Relaxed crystal structures

CaCr3O(PO4)3 (P21/m), relaxed in HSE06:
{"group": "P2_1/m", "cell": {"a": 7.434, "b": 6.272, "c": 10.216, "beta": 100.51}, "sites": [["Ca", "2e", 0.3354, 0.25, 0.8013], ["Cr", "2a", 0, 0, 0], ["Cr", "2e", 0.3597, 0.25, 0.1979], ["Cr", "2e", 0.7718, 0.25, 0.4408], ["P", "2e", 0.2081, 0.25, 0.4819], ["P", "2e", 0.6875, 0.25, 0.1137], ["P", "2e", 0.7393, 0.25, 0.7653], ["O", "2e", 0.0104, 0.25, 0.4071], ["O", "2e", 0.1238, 0.25, 0.0937], ["O", "2e", 0.3373, 0.25, 0.3834], ["O", "2e", 0.4918, 0.25, 0.0345], ["O", "2e", 0.6446, 0.25, 0.2571], ["O", "2e", 0.7994, 0.25, 0.6321], ["O", "2e", 0.9155, 0.25, 0.8757], ["O", "4f", 0.207, 0.5467, 0.9045], ["O", "4f", 0.2489, 0.0593, 0.5785], ["O", "4f", 0.3801, 0.5609, 0.2107]]}

Cr2O(PO4) (C2/c), relaxed in HSE06:
{"group": "C2/c", "cell": {"a": 7.362, "b": 8.031, "c": 6.994, "beta": 120.32}, "sites": [["Cr", "4a", 0, 0, 0], ["Cr", "4c", 0.25, 0.25, 0], ["P", "4e", 0, 0.4021, 0.25], ["O", "4e", 0, 0.8628, 0.25], ["O", "8f", 0.0504, 0.2907, 0.1076], ["O", "8f", 0.19, 0.4807, 0.8807]]}

Cr8O21 (P-1), relaxed in HSE06:
{"group": "P-1", "cell": {"a": 5.406, "b": 6.609, "c": 12.897, "alpha": 73.51, "beta": 89.21, "gamma": 78.16}, "sites": [["Cr", "2i", 0.1485, 0.3906, 0.2592], ["Cr", "2i", 0.2069, 0.1601, 0.5974], ["Cr", "2i", 0.2269, 0.7632, 0.0348], ["Cr", "2i", 0.3528, 0.6388, 0.5669], ["O", "1a", 0, 0, 0], ["O", "2i", 0.0701, 0.7245, 0.4618], ["O", "2i", 0.1203, 0.5829, 0.6824], ["O", "2i", 0.1112, 0.563, 0.128], ["O", "2i", 0.1847, 0.1139, 0.7208], ["O", "2i", 0.2343, 0.1559, 0.2552], ["O", "2i", 0.3137, 0.9377, 0.566], ["O", "2i", 0.2972, 0.6905, 0.9323], ["O", "2i", 0.3606, 0.447, 0.3278], ["O", "2i", 0.4083, 0.3397, 0.5525], ["O", "2i", 0.4671, 0.7988, 0.0843]]}

Cr5(PO4)4 (P-1), relaxed in HSE06:
{"group": "P-1", "cell": {"a": 5.122, "b": 7.932, "c": 8.168, "alpha": 112.97, "beta": 91.83, "gamma": 98.6}, "sites": [["Cr", "1a", 0, 0, 0], ["Cr", "2i", 0.1147, 0.2544, 0.7656], ["Cr", "2i", 0.3694, 0.5869, 0.3451], ["P", "2i", 0.1304, 0.1958, 0.4217], ["P", "2i", 0.3587, 0.6939, 0.9737], ["O", "2i", 0.0412, 0.006, 0.2656], ["O", "2i", 0.0903, 0.7461, 0.4514], ["O", "2i", 0.1931, 0.6567, 0.1147], ["O", "2i", 0.2621, 0.8339, 0.9174], ["O", "2i", 0.2381, 0.3387, 0.3533], ["O", "2i", 0.3352, 0.1769, 0.5583], ["O", "2i", 0.3273, 0.5033, 0.8064], ["O", "2i", 0.3457, 0.2494, 0.9569]]}

CrPO4 (Cmcm), relaxed in HSE06:
{"group": "Cmcm", "cell": {"a": 5.162, "b": 7.808, "c": 6.152}, "sites": [["Cr", "4a", 0, 0, 0], ["P", "4c", 0, 0.348, 0.25], ["O", "8f", 0, 0.2437, 0.0449], ["O", "8g", 0.2462, 0.4674, 0.25]]}

CrP2O6 (C2/c), relaxed in HSE06:
{"group": "C2/c", "cell": {"a": 10.192, "b": 9.121, "c": 4.967, "beta": 109.44}, "sites": [["Cr", "4e", 0, 0.1125, 0.25], ["P", "8f", 0.2149, 0.4095, 0.2381], ["O", "8f", 0.1285, 0.079, 0.6555], ["O", "8f", 0.1495, 0.2636, 0.1885], ["O", "8f", 0.1565, 0.497, 0.453]]}

CrP3O9 (Cc), relaxed in HSE06:
{"group": "Cc", "cell": {"a": 13.145, "b": 6.435, "c": 9.421, "beta": 126.44}, "sites": [["Cr", "4a", 0, 0.2407, 0], ["P", "4a", 0.1363, 0.1008, 0.8231], ["P", "4a", 0.244, 0.45, 0.7395], ["P", "4a", 0.3617, 0.0883, 0.675], ["O", "4a", 0.0299, 0.1204, 0.8372], ["O", "4a", 0.114, 0.0342, 0.1794], ["O", "4a", 0.1498, 0.4119, 0.093], ["O", "4a", 0.1731, 0.3248, 0.8003], ["O", "4a", 0.2624, 0.0396, 0.0049], ["O", "4a", 0.2813, 0.2856, 0.6528], ["O", "4a", 0.3573, 0.4546, 0.3997], ["O", "4a", 0.3967, 0.0309, 0.3332], ["O", "4a", 0.4658, 0.1513, 0.6643]]}

CaCrP2O7 (P-1), relaxed in HSE06:
{"group": "P-1", "cell": {"a": 5.889, "b": 6.564, "c": 7.629, "alpha": 80.95, "beta": 87.62, "gamma": 69.81}, "sites": [["Ca", "2i", 0.1921, 0.3263, 0.3388], ["Cr", "2i", 0.2221, 0.8695, 0.8262], ["P", "2i", 0.2657, 0.7895, 0.3886], ["P", "2i", 0.3413, 0.3336, 0.8831], ["O", "2i", 0.1094, 1.0143, 0.2919], ["O", "2i", 0.1189, 0.6456, 0.4534], ["O", "2i", 0.1658, 0.5698, 0.8487], ["O", "2i", 0.2382, 0.1724, 0.8304], ["O", "2i", 0.4228, 0.8124, 0.5293], ["O", "2i", 0.4377, 0.2758, 0.0741], ["O", "2i", 0.4291, 0.664, 0.2376]]}

CrO2 (Pnma), relaxed in HSE06:
{"group": "Pnma", "cell": {"a": 8.992, "b": 2.946, "c": 4.713}, "sites": [["Cr", "4c", 0.1403, 0.25, 0.0142], ["O", "4c", 0.2781, 0.25, 0.7221], ["O", "4c", 0.4569, 0.25, 0.3201]]}
